Relaxed structures from a DFT study of these cases:
- tetrakis(dimethylamido)hafnium adsorbed on a full inhibitor layer of acetic acid (bound by AcOH → C2H3O2* + H*; 3.2 per nm²) on bare C54-TiSi2(001)
- the reaction [C2H3O2]* + Hf(NMe2)4 → NMe2* + [C2H3O2]Hf(NMe2)3* (Hf(NMe2)4 = tetrakis(dimethylamido)hafnium) at a full inhibitor layer of acetic acid (bound by AcOH → C2H3O2* + H*; 3.2 per nm²) on bare C54-TiSi2(001)
- tetrakis(dimethylamido)hafnium adsorbed on a full inhibitor layer of acetic acid (bound by AcOH → C2H3O2* + H*; 3.2 per nm²), less one molecule per cell, on bare C54-TiSi2(001)
- the reaction Hf(NMe2)4 → C8H23HfN4* + H* (by C-H scission; Hf(NMe2)4 = tetrakis(dimethylamido)hafnium) at a full inhibitor layer of acetic acid (bound by AcOH → C2H3O2* + H*; 3.2 per nm²), less one molecule per cell, on bare C54-TiSi2(001)
- the reaction [C2H3O2]* + Hf(NMe2)4 → NMe2* + [C2H3O2]Hf(NMe2)3* (Hf(NMe2)4 = tetrakis(dimethylamido)hafnium) at a full inhibitor layer of acetic acid (bound by AcOH → C2H3O2* + H*; 3.2 per nm²), less one molecule per cell, on bare C54-TiSi2(001)
- the reaction Hf(NMe2)4 → Hf(NMe2)3* + NMe2* (Hf(NMe2)4 = tetrakis(dimethylamido)hafnium) at a full inhibitor layer of acetic acid (bound by AcOH → C2H3O2* + H*; 3.2 per nm²), less one molecule per cell, on bare C54-TiSi2(001)

They can include metastable forms and reference structures, such as a clean host or a free molecule. Learned potentials proposed many of the starting structures, and made any amorphous part.

A slab (C16H40HfN4O8Si64Ti32), relaxed in r2SCAN+rVV10 with the first 48 atoms held:
165
Lattice="12.5473 0 0 -1.763 12.492 0 0 0 27.5" pbc="T T F"
Si 4.962 0.254 6
Ti 2.242 0.781 6
Si 12.07 1.307 6
Si 9.447 1.816 6
Ti 6.727 2.342 6
Si 4.008 2.869 6
Si 1.384 3.377 6
Ti 11.212 3.904 6
Si 8.493 4.43 6
Si 5.869 4.939 6
Ti 3.15 5.465 6
Si 0.43 5.992 6
Si 10.354 6.5 6
Ti 7.634 7.027 6
Si 4.915 7.553 6
Si 2.292 8.062 6
Ti -0.428 8.588 6
Si 9.4 9.115 6
Si 6.776 9.623 6
Ti 4.057 10.15 6
Si 1.338 10.676 6
Si -1.286 11.184 6
Ti 8.542 11.711 6
Si 5.822 12.238 6
Ti 0 0 8.127
Si 9.828 0.527 8.127
Si 7.204 1.035 8.127
Ti 4.485 1.562 8.127
Si 1.765 2.088 8.127
Si 11.689 2.596 8.127
Ti 8.97 3.123 8.127
Si 6.25 3.65 8.127
Si 3.627 4.158 8.127
Ti 0.907 4.684 8.127
Si 10.735 5.211 8.127
Si 8.112 5.719 8.127
Ti 5.392 6.246 8.127
Si 2.673 6.773 8.127
Si 0.049 7.281 8.127
Ti 9.877 7.808 8.127
Si 7.158 8.334 8.127
Si 4.534 8.842 8.127
Ti 1.815 9.369 8.127
Si -0.905 9.896 8.127
Si 9.019 10.404 8.127
Ti 6.299 10.931 8.127
Si 3.58 11.457 8.127
Si 0.956 11.965 8.127
Ti 10.778 1.521 10.21
Si -0.032 3.633 10.241
Si 9.89 4.088 10.243
Si 8.953 6.721 10.236
Si 6.314 7.321 10.232
Ti 3.587 7.841 10.235
Si 9.806 11.474 10.248
Ti 6.269 0.043 10.293
Si 0.969 0.991 10.268
Si 8.031 2.038 10.319
Si 5.473 2.617 10.317
Ti 2.708 3.138 10.303
Ti 7.168 4.7 10.256
Si 1.862 5.747 10.3
Ti 11.655 6.187 10.3
Si 0.851 8.368 10.3
Si 10.865 8.816 10.303
Ti 8.093 9.319 10.314
Si 5.394 9.953 10.275
Si 2.785 10.41 10.276
Ti 0.045 10.911 10.347
Si 7.167 12.043 10.253
Si 3.604 0.522 10.374
Si 4.435 5.273 10.353
Si 7.63 10.868 12.238
Ti 0.512 2.314 12.311
Si 10.509 2.8 12.282
Si 7.547 3.321 12.303
Ti 9.413 5.366 12.334
Si 6.728 6.076 12.338
Si 10.879 7.447 12.301
Si 11.204 0.228 12.36
Si 3.546 1.842 12.358
Si 1.951 4.453 12.356
Si 4.299 6.866 12.426
Ti 5.989 8.68 12.425
Si 3.319 9.223 12.354
Ti 10.107 10.062 12.407
Si 5.115 11.221 12.382
Si -0.823 12.078 12.373
Si -0.554 4.781 12.46
Ti 1.24 7.025 12.467
Si 8.548 7.78 12.534
Si 0.913 9.714 12.47
Ti 2.528 11.743 12.549
Ti 8.654 0.802 12.615
Ti 4.972 4.005 12.553
O 2.15 1.61 13.428
Si 5.845 1.766 13.377
H 9.631 2.235 13.432
H 8.44 4.131 13.413
H 6.164 5.214 13.544
O -0.453 7.722 13.488
O 3.178 4.722 13.556
H 10.927 5.289 13.643
C 1.919 0.18 13.94
C 3.325 6.154 13.979
C -0.24 9.129 13.992
O 11.107 9.777 13.993
O 2.076 6.675 14.141
O 1.349 12.057 14.072
O 8.592 8.072 14.393
O 6.431 8.572 14.444
N 5.382 3.154 14.627
H 7.293 4.052 14.866
H 8.892 11.609 14.915
N 8.888 0.309 14.963
H 3.394 2.489 14.963
C 7.508 8.302 15.029
H 7.373 10.706 14.958
H 0.286 0.937 15.132
H 5.032 5.723 15.234
C 1.186 0.331 15.253
C 4.065 6.213 15.293
H 4.747 9.321 15.277
C 7.877 11.597 15.333
Hf 6.79 0.174 15.358
H 10.557 1.552 15.357
H 1.163 8.351 15.436
C 0.265 8.961 15.399
H 9.002 2.372 15.486
C 4.259 2.833 15.518
C 6.492 3.627 15.464
H 4.224 7.258 15.547
H 3.006 9.17 15.508
H -0.875 11.837 15.614
C 9.518 1.434 15.686
N 3.78 11.11 15.74
H 0.453 9.941 15.831
C 3.908 9.681 15.859
H 1.841 0.808 15.988
H -0.523 8.466 15.974
H 6.921 2.828 16.08
H 3.966 3.72 16.083
H 3.446 5.755 16.069
H 4.536 2.061 16.246
H 6.138 4.399 16.156
H 1.761 11.128 16.316
H 7.977 11.517 16.425
H 4.318 0.173 16.5
C 7.551 8.206 16.518
C 2.707 11.588 16.601
H 9.512 1.257 16.769
H 7.493 7.149 16.794
H 8.498 8.593 16.894
H 4.057 9.383 16.913
H 6.705 8.726 16.962
N 6.851 0.835 17.304
H 6.016 11.409 17.303
H 2.912 11.365 17.659
H 5.835 2.605 17.827
C 5.725 12.213 17.996
C 6.348 1.765 18.288
H 8.403 0.029 18.522
H 5.05 11.752 18.732
H 7.163 2.172 18.907
H 5.639 1.276 18.973

A slab (C16H40HfN4O8Si64Ti32), relaxed in r2SCAN+rVV10 with the first 48 atoms held:
165
Lattice="12.5473 0 0 -1.763 12.492 0 0 0 27.5" pbc="T T F"
Si 4.962 0.254 6
Ti 2.242 0.781 6
Si 12.07 1.307 6
Si 9.447 1.816 6
Ti 6.727 2.342 6
Si 4.008 2.869 6
Si 1.384 3.377 6
Ti 11.212 3.904 6
Si 8.493 4.43 6
Si 5.869 4.939 6
Ti 3.15 5.465 6
Si 0.43 5.992 6
Si 10.354 6.5 6
Ti 7.634 7.027 6
Si 4.915 7.553 6
Si 2.292 8.062 6
Ti -0.428 8.588 6
Si 9.4 9.115 6
Si 6.776 9.623 6
Ti 4.057 10.15 6
Si 1.338 10.676 6
Si -1.286 11.184 6
Ti 8.542 11.711 6
Si 5.822 12.238 6
Ti 0 0 8.127
Si 9.828 0.527 8.127
Si 7.204 1.035 8.127
Ti 4.485 1.562 8.127
Si 1.765 2.088 8.127
Si 11.689 2.596 8.127
Ti 8.97 3.123 8.127
Si 6.25 3.65 8.127
Si 3.627 4.158 8.127
Ti 0.907 4.684 8.127
Si 10.735 5.211 8.127
Si 8.112 5.719 8.127
Ti 5.392 6.246 8.127
Si 2.673 6.773 8.127
Si 0.049 7.281 8.127
Ti 9.877 7.808 8.127
Si 7.158 8.334 8.127
Si 4.534 8.842 8.127
Ti 1.815 9.369 8.127
Si -0.905 9.896 8.127
Si 9.019 10.404 8.127
Ti 6.299 10.931 8.127
Si 3.58 11.457 8.127
Si 0.956 11.965 8.127
Si 5.397 2.657 10.203
Si -0.068 3.641 10.227
Si 5.416 9.895 10.237
Si 9.8 11.476 10.246
Si 7.155 12.042 10.246
Ti 6.254 0.03 10.262
Si 3.532 0.533 10.294
Si 0.936 0.982 10.312
Ti 10.739 1.568 10.303
Si 8.046 2.096 10.298
Ti 2.676 3.143 10.259
Si 9.871 4.17 10.316
Ti 7.166 4.685 10.337
Si 4.436 5.301 10.319
Si 1.859 5.739 10.292
Ti 11.663 6.225 10.284
Si 8.962 6.702 10.301
Si 6.344 7.301 10.254
Ti 3.579 7.829 10.253
Si 0.836 8.357 10.294
Si 10.835 8.832 10.332
Si 2.796 10.375 10.256
Ti 0.051 10.911 10.316
Ti 8.088 9.335 10.355
Si 5.813 1.549 12.249
Si 3.37 1.87 12.306
Si 1.952 4.405 12.332
Si 10.901 7.458 12.344
Si 7.572 10.915 12.281
Si 5.06 11.094 12.286
Si 11.254 0.275 12.412
Ti 0.406 2.319 12.365
Si 10.272 2.909 12.393
Ti 4.887 3.951 12.357
Si -0.517 4.801 12.372
Si 6.614 6.086 12.388
Ti 5.933 8.668 12.446
Si 3.31 9.219 12.413
Si 0.931 9.706 12.392
Ti 2.5 11.79 12.413
Si -0.745 12.022 12.372
Si 7.573 3.292 12.487
Si 4.231 6.884 12.484
Ti 1.26 6.992 12.466
Si 8.522 7.867 12.506
Ti 10.119 10.125 12.455
Ti 8.466 0.825 12.588
Ti 9.399 5.384 12.641
O 2.13 1.618 13.495
O 3.221 4.619 13.521
H 5.913 5.081 13.485
O -0.399 7.738 13.515
H 11.831 1.381 13.561
H 11.15 5.33 13.583
H 9.89 1.687 13.696
C 2.012 0.164 13.945
C 3.308 6.05 14.006
C -0.143 9.172 13.955
O -1.341 9.81 14.014
O 1.499 12.127 14.024
H 7.231 3.511 14.064
O 2.039 6.521 14.155
O 8.597 8.561 14.25
O 6.406 8.927 14.472
N 7.868 0.978 14.726
H 5.83 1.591 14.78
H -0.49 4.03 14.84
H 4.313 12.327 14.797
N 8.997 5.235 14.854
C 7.565 8.913 14.941
Hf 8.961 2.959 14.969
H 7.446 6.685 15.129
H 0.415 0.766 15.218
C 6.478 0.797 15.154
H 6.905 5.02 15.154
H 7.907 12.421 15.168
C 1.336 0.196 15.287
H 4.985 5.563 15.296
C 4.013 6.048 15.341
H 1.394 8.427 15.269
C 0.534 9.093 15.3
H 6.434 11.462 15.3
H 11.035 5.638 15.406
C 7.72 5.678 15.441
C 6.862 12.456 15.479
C -0.453 3.234 15.573
H 9.951 6.999 15.563
H 0.866 10.09 15.591
H -0.667 11.673 15.601
C 10.023 5.913 15.685
H 4.149 7.081 15.665
N 11.01 2.636 15.935
H 2.011 0.661 16.014
H 0.511 2.995 16.02
H -0.186 8.716 16.033
H 3.376 5.526 16.061
H 6.408 0.789 16.248
H 11.27 0.6 16.375
H 6.266 2.989 16.401
C 7.834 9.285 16.361
H 8.624 10.038 16.39
H 7.777 5.662 16.536
H 8.576 0.164 16.561
H 9.875 5.676 16.745
H 6.933 9.646 16.849
C 11.166 1.548 16.905
H 8.215 8.405 16.885
N 8.303 3.127 16.963
C 6.886 3.143 17.284
H 10.284 1.487 17.536
H 12.057 1.7 17.518
H 6.588 4.111 17.719
H 6.619 2.371 18.024
H 10.089 3.663 17.963
C 9.021 3.555 18.146
H 8.654 4.532 18.506
H 8.885 2.853 18.986

A slab (C16H40HfN4O8Si64Ti32), relaxed in r2SCAN+rVV10 with the first 48 atoms held:
165
Lattice="12.5473 0 0 -1.763 12.492 0 0 0 27.5" pbc="T T F"
Si 4.962 0.254 6
Ti 2.242 0.781 6
Si 12.07 1.307 6
Si 9.447 1.816 6
Ti 6.727 2.342 6
Si 4.008 2.869 6
Si 1.384 3.377 6
Ti 11.212 3.904 6
Si 8.493 4.43 6
Si 5.869 4.939 6
Ti 3.15 5.465 6
Si 0.43 5.992 6
Si 10.354 6.5 6
Ti 7.634 7.027 6
Si 4.915 7.553 6
Si 2.292 8.062 6
Ti -0.428 8.588 6
Si 9.4 9.115 6
Si 6.776 9.623 6
Ti 4.057 10.15 6
Si 1.338 10.676 6
Si -1.286 11.184 6
Ti 8.542 11.711 6
Si 5.822 12.238 6
Ti 0 0 8.127
Si 9.828 0.527 8.127
Si 7.204 1.035 8.127
Ti 4.485 1.562 8.127
Si 1.765 2.088 8.127
Si 11.689 2.596 8.127
Ti 8.97 3.123 8.127
Si 6.25 3.65 8.127
Si 3.627 4.158 8.127
Ti 0.907 4.684 8.127
Si 10.735 5.211 8.127
Si 8.112 5.719 8.127
Ti 5.392 6.246 8.127
Si 2.673 6.773 8.127
Si 0.049 7.281 8.127
Ti 9.877 7.808 8.127
Si 7.158 8.334 8.127
Si 4.534 8.842 8.127
Ti 1.815 9.369 8.127
Si -0.905 9.896 8.127
Si 9.019 10.404 8.127
Ti 6.299 10.931 8.127
Si 3.58 11.457 8.127
Si 0.956 11.965 8.127
Si 5.417 2.634 10.228
Si -0.07 3.64 10.228
Si 5.414 9.893 10.233
Si 9.801 11.474 10.237
Si 7.155 12.042 10.236
Ti 6.259 0.027 10.251
Si 3.536 0.526 10.304
Si 0.944 0.985 10.303
Ti 10.731 1.586 10.313
Si 8.048 2.08 10.288
Ti 2.69 3.14 10.262
Si 9.871 4.156 10.312
Ti 7.168 4.685 10.334
Si 4.444 5.302 10.328
Si 1.855 5.737 10.297
Ti 11.657 6.214 10.296
Si 8.956 6.718 10.289
Si 6.336 7.307 10.25
Ti 3.575 7.831 10.251
Si 0.842 8.356 10.291
Si 10.841 8.832 10.331
Ti 8.089 9.342 10.343
Si 2.8 10.38 10.263
Ti 0.049 10.912 10.319
Si 5.818 1.499 12.329
Si 3.38 1.866 12.312
Si 1.951 4.407 12.337
Si 7.579 10.912 12.253
Si 5.053 11.095 12.271
Si 11.27 0.269 12.375
Ti 0.429 2.315 12.354
Si 7.612 3.274 12.425
Ti 4.897 3.944 12.363
Si -0.555 4.755 12.402
Si 6.634 6.1 12.377
Si 10.919 7.458 12.351
Ti 5.936 8.669 12.444
Si 3.315 9.217 12.417
Si 0.942 9.711 12.395
Ti 10.136 10.139 12.449
Ti 2.509 11.792 12.447
Si -0.741 12.035 12.376
Ti 8.46 0.784 12.529
Si 10.3 2.925 12.495
Si 4.228 6.897 12.479
Ti 1.266 7.001 12.462
Si 8.543 7.902 12.494
Ti 9.399 5.424 12.603
H 11.849 1.368 13.543
O 2.14 1.624 13.502
O 3.232 4.624 13.519
H 5.891 5.142 13.469
O -0.387 7.749 13.52
H 11.082 5.385 13.557
H 7.084 3.665 13.927
C 1.996 0.179 13.961
C 3.314 6.053 14.001
C -0.132 9.186 13.958
O -1.33 9.824 14.014
O 1.474 12.117 14.042
H 10.395 2.715 14.078
O 2.043 6.518 14.15
O 8.61 8.634 14.245
O 6.407 8.909 14.469
N 8.698 0.71 14.734
H 6.597 0.387 14.937
Hf 8.6 2.973 14.919
N 9.121 5.172 14.936
C 7.565 8.928 14.941
H 8.191 11.499 14.92
H 10.795 0.552 15.017
H 7.727 6.765 15.128
H 5.821 11.434 15.126
H 5.652 2.212 15.154
H 6.998 5.176 15.151
C 7.54 0.018 15.336
C 9.875 0.038 15.288
C 1.321 0.233 15.31
H 0.426 0.854 15.269
H 5.014 5.622 15.282
C 4.023 6.067 15.334
H 1.409 8.451 15.272
C 0.542 9.109 15.304
H 11.82 3.423 15.42
H 11.175 5.474 15.439
C 7.867 5.745 15.469
H 10.181 6.916 15.538
H 0.862 10.108 15.599
H -0.729 11.72 15.615
C 10.185 5.832 15.71
H 4.119 7.103 15.662
H 2.027 0.655 16.032
H -0.176 8.722 16.034
H 3.411 5.516 16.053
C 5.792 2.57 16.178
H 5.111 3.425 16.314
H 7.525 0.163 16.426
N 7.169 2.952 16.437
C 11.526 2.986 16.37
C 7.793 9.246 16.383
H 8.052 12.479 16.384
H 8.787 9.667 16.524
N 10.301 2.709 16.595
H 7.875 5.753 16.566
H 10.037 5.662 16.788
H 7.021 9.918 16.752
H 5.448 1.769 16.852
H 7.736 8.311 16.947
H -0.243 2.777 17.106
H 9.075 1.547 17.839
C 7.247 3.531 17.758
C 10.017 2.088 17.895
H 8.223 3.985 17.94
H 6.494 4.326 17.885
H 10.821 1.409 18.184
H 7.06 2.793 18.556
H 9.917 2.86 18.659

A slab (C8H16O8Si64Ti32), relaxed in r2SCAN+rVV10 with the first 48 atoms held:
128
Lattice="12.5473 0 0 -1.763 12.492 0 0 0 25" pbc="T T F"
Si 4.962 0.254 6
Ti 2.242 0.781 6
Si 12.07 1.307 6
Si 9.447 1.816 6
Ti 6.727 2.342 6
Si 4.008 2.869 6
Si 1.384 3.377 6
Ti 11.212 3.904 6
Si 8.493 4.43 6
Si 5.869 4.939 6
Ti 3.15 5.465 6
Si 0.43 5.992 6
Si 10.354 6.5 6
Ti 7.634 7.027 6
Si 4.915 7.553 6
Si 2.292 8.062 6
Ti -0.428 8.588 6
Si 9.4 9.115 6
Si 6.776 9.623 6
Ti 4.057 10.15 6
Si 1.338 10.676 6
Si -1.286 11.184 6
Ti 8.542 11.711 6
Si 5.822 12.238 6
Ti 0 0 8.127
Si 9.828 0.527 8.127
Si 7.204 1.035 8.127
Ti 4.485 1.562 8.127
Si 1.765 2.088 8.127
Si 11.689 2.596 8.127
Ti 8.97 3.123 8.127
Si 6.25 3.65 8.127
Si 3.627 4.158 8.127
Ti 0.907 4.684 8.127
Si 10.735 5.211 8.127
Si 8.112 5.719 8.127
Ti 5.392 6.246 8.127
Si 2.673 6.773 8.127
Si 0.049 7.281 8.127
Ti 9.877 7.808 8.127
Si 7.158 8.334 8.127
Si 4.534 8.842 8.127
Ti 1.815 9.369 8.127
Si -0.905 9.896 8.127
Si 9.019 10.404 8.127
Ti 6.299 10.931 8.127
Si 3.58 11.457 8.127
Si 0.956 11.965 8.127
Ti 10.76 1.537 10.233
Si 8.035 2.11 10.241
Si 9.894 4.115 10.247
Si 7.181 12.001 10.229
Ti 6.269 0.039 10.277
Si 3.539 0.521 10.325
Si 0.931 0.991 10.293
Si 5.441 2.62 10.274
Ti 2.681 3.14 10.284
Si -0.051 3.635 10.254
Ti 7.16 4.705 10.273
Si 4.428 5.29 10.332
Si 1.856 5.736 10.312
Ti 11.648 6.199 10.317
Si 8.945 6.735 10.255
Si 6.326 7.313 10.261
Ti 3.585 7.833 10.257
Si 0.84 8.362 10.302
Si 10.85 8.826 10.33
Si 5.397 9.914 10.258
Si 2.796 10.391 10.27
Ti 0.038 10.92 10.338
Si 9.814 11.471 10.257
Ti 8.081 9.338 10.36
Si 3.428 1.866 12.334
Ti 0.462 2.317 12.342
Si 10.39 2.781 12.339
Si 7.607 3.38 12.346
Si 10.879 7.458 12.348
Si 7.583 10.937 12.325
Si 5.096 11.175 12.34
Si 11.188 0.223 12.365
Ti 8.561 0.872 12.378
Si 5.886 1.469 12.447
Ti 4.948 3.962 12.395
Si 1.945 4.432 12.369
Ti 9.384 5.37 12.381
Si 6.68 6.037 12.392
Si 3.312 9.218 12.397
Si 0.925 9.715 12.415
Si -0.813 12.069 12.403
Si -0.589 4.77 12.472
Si 4.315 6.842 12.459
Ti 1.247 7.009 12.487
Ti 5.96 8.692 12.464
Ti 10.084 10.074 12.455
Ti 2.519 11.781 12.482
Si 8.519 7.798 12.568
O 2.144 1.621 13.476
O 3.256 4.641 13.515
H 6.13 4.963 13.548
O -0.422 7.742 13.517
H 9.641 1.999 13.561
H 8.305 4.216 13.559
H 10.914 5.299 13.661
C 1.962 0.175 13.967
C 3.378 6.071 13.994
C -0.173 9.17 13.964
O -1.378 9.809 13.997
O 1.421 12.086 14.044
O 2.117 6.574 14.125
O 8.547 8.276 14.36
O 6.383 8.797 14.481
C 7.508 8.662 15.015
H 0.343 0.86 15.211
C 1.268 0.287 15.3
H 5.064 5.589 15.269
C 4.082 6.058 15.328
H 1.357 8.456 15.299
C 0.475 9.094 15.321
H 0.768 10.096 15.631
H 4.203 7.088 15.665
H -0.747 11.783 15.662
H 1.934 0.782 16.011
H 3.458 5.516 16.044
H -0.247 8.683 16.033
C 7.702 8.938 16.466
H 8.648 9.457 16.617
H 6.869 9.512 16.861
H 7.766 7.985 16.997

A slab (C16H40HfN4O8Si64Ti32), relaxed in r2SCAN+rVV10 with the first 48 atoms held:
165
Lattice="12.5473 0 0 -1.763 12.492 0 0 0 27.5" pbc="T T F"
Si 4.962 0.254 6
Ti 2.242 0.781 6
Si 12.07 1.307 6
Si 9.447 1.816 6
Ti 6.727 2.342 6
Si 4.008 2.869 6
Si 1.384 3.377 6
Ti 11.212 3.904 6
Si 8.493 4.43 6
Si 5.869 4.939 6
Ti 3.15 5.465 6
Si 0.43 5.992 6
Si 10.354 6.5 6
Ti 7.634 7.027 6
Si 4.915 7.553 6
Si 2.292 8.062 6
Ti -0.428 8.588 6
Si 9.4 9.115 6
Si 6.776 9.623 6
Ti 4.057 10.15 6
Si 1.338 10.676 6
Si -1.286 11.184 6
Ti 8.542 11.711 6
Si 5.822 12.238 6
Ti 0 0 8.127
Si 9.828 0.527 8.127
Si 7.204 1.035 8.127
Ti 4.485 1.562 8.127
Si 1.765 2.088 8.127
Si 11.689 2.596 8.127
Ti 8.97 3.123 8.127
Si 6.25 3.65 8.127
Si 3.627 4.158 8.127
Ti 0.907 4.684 8.127
Si 10.735 5.211 8.127
Si 8.112 5.719 8.127
Ti 5.392 6.246 8.127
Si 2.673 6.773 8.127
Si 0.049 7.281 8.127
Ti 9.877 7.808 8.127
Si 7.158 8.334 8.127
Si 4.534 8.842 8.127
Ti 1.815 9.369 8.127
Si -0.905 9.896 8.127
Si 9.019 10.404 8.127
Ti 6.299 10.931 8.127
Si 3.58 11.457 8.127
Si 0.956 11.965 8.127
Ti 10.772 1.527 10.232
Si 8.043 2.101 10.248
Si 9.895 4.112 10.24
Si 8.943 6.732 10.249
Ti 3.585 7.832 10.239
Si 5.41 9.906 10.235
Si 7.188 11.991 10.24
Si 3.555 0.532 10.31
Si 0.941 0.989 10.289
Si 5.44 2.626 10.287
Ti 2.687 3.129 10.295
Si -0.046 3.636 10.256
Ti 7.156 4.705 10.27
Si 4.42 5.291 10.303
Si 1.849 5.74 10.315
Ti 11.646 6.195 10.311
Si 6.325 7.315 10.253
Si 0.836 8.353 10.305
Si 10.86 8.821 10.321
Si 2.771 10.391 10.27
Ti 0.058 10.901 10.331
Si 9.817 11.469 10.252
Ti 6.25 0.078 10.37
Ti 8.084 9.34 10.359
Ti 0.48 2.314 12.34
Si 10.446 2.799 12.314
Si 7.566 3.347 12.341
Si 10.86 7.446 12.334
Si 7.601 10.918 12.333
Si 5.067 11.104 12.293
Si 11.252 0.213 12.362
Ti 8.598 0.873 12.379
Si 3.497 1.849 12.35
Ti 4.922 4.008 12.369
Si 1.958 4.428 12.366
Ti 9.375 5.364 12.365
Si 6.683 6.035 12.377
Si 4.327 6.842 12.424
Ti 5.964 8.692 12.448
Si 3.299 9.203 12.363
Si 0.906 9.688 12.442
Ti 10.137 10.092 12.445
Ti 2.432 11.744 12.41
Si -0.7 12.057 12.383
Si -0.585 4.783 12.471
Ti 1.205 6.983 12.495
Si 8.516 7.8 12.55
Si 5.845 1.585 12.807
O 2.179 1.644 13.531
H 9.664 2.064 13.504
H 8.339 4.198 13.521
O 3.254 4.666 13.539
H 6.125 4.989 13.537
O -0.463 7.695 13.531
H 10.895 5.297 13.649
C 1.953 0.257 13.996
C 3.39 6.108 13.971
C -0.204 9.112 13.976
O 11.148 9.771 14.026
O 2.134 6.622 14.113
O 1.45 12.197 14.343
O 8.558 8.201 14.368
O 6.389 8.695 14.476
H 8.181 1.288 14.576
H 5.614 12.156 14.613
N 6.043 1.318 14.67
H 0.097 0.808 14.929
C 7.325 0.688 14.979
C 7.503 8.526 15.022
H 5.157 3.189 15.109
H 6.929 3.219 15.067
H 3.334 10.3 15.135
C 1.054 0.356 15.203
H 5.052 5.606 15.281
C 4.114 6.161 15.295
H 1.376 8.483 15.31
C 0.423 9.011 15.338
C 6.054 2.62 15.357
H 4.335 7.206 15.518
H 5.065 10.29 15.451
H -0.901 11.857 15.611
H 2.971 2.957 15.659
H 0.562 10.015 15.74
C 4.086 10.31 15.942
H 1.511 0.995 15.967
H -0.263 8.464 15.992
H 7.503 0.662 16.057
H 3.451 5.766 16.067
Hf 4.05 0.006 16.264
H 6.077 2.474 16.442
C 7.667 8.715 16.493
H 3.969 9.354 16.48
C 3.177 2.996 16.731
H 8.322 9.573 16.661
N 3.909 11.447 16.814
H 3.859 3.837 16.908
H 8.166 7.845 16.922
H 6.705 8.882 16.971
N 3.743 1.759 17.218
H 2.233 3.231 17.248
N 1.107 11.498 17.63
H 2.225 9.707 17.686
H 5.838 11.403 17.659
H 1.528 0.586 18.026
C 4.778 11.413 17.958
H -0.972 11.466 18.066
H 0.538 9.529 18.163
C 1.407 10.201 18.207
C -0.06 12.038 18.301
C 4.048 1.843 18.632
H 4.608 10.514 18.571
H 4.623 12.288 18.592
H 4.851 2.569 18.83
H 4.362 0.871 19.022
H 3.169 2.16 19.212
H 1.685 10.295 19.269
H 0.066 11.999 19.394
